Relaxed structures from a DFT study of gaseous PbBr2; name: lead dibromide

They can include metastable forms and fragments. An ion may have rearranged or come apart. Learned potentials proposed many of the starting structures.

The neutral form of PbBr2 (2 Br and 1 Pb atoms, singlet), relaxed in ωB97X-D3(BJ):
3
pbc="F F F"
Pb 0.383 0.974 0.387
Br -1.833 -0.253 0.839
Br 1.45 -0.722 -1.226

The cation of PbBr2 (2 Br and 1 Pb atoms, charge +1, doublet), relaxed in ωB97X-D3(BJ):
3
pbc="F F F"
Pb 0.487 1.305 0.495
Br -1.448 -0.49 0.51
Br 0.961 -0.815 -1.005

The anion of PbBr2 (2 Br and 1 Pb atoms, charge -1, doublet), relaxed in ωB97X-D3(BJ):
3
pbc="F F F"
Pb 0.368 1.012 0.433
Br -1.965 -0.311 0.846
Br 1.598 -0.701 -1.279
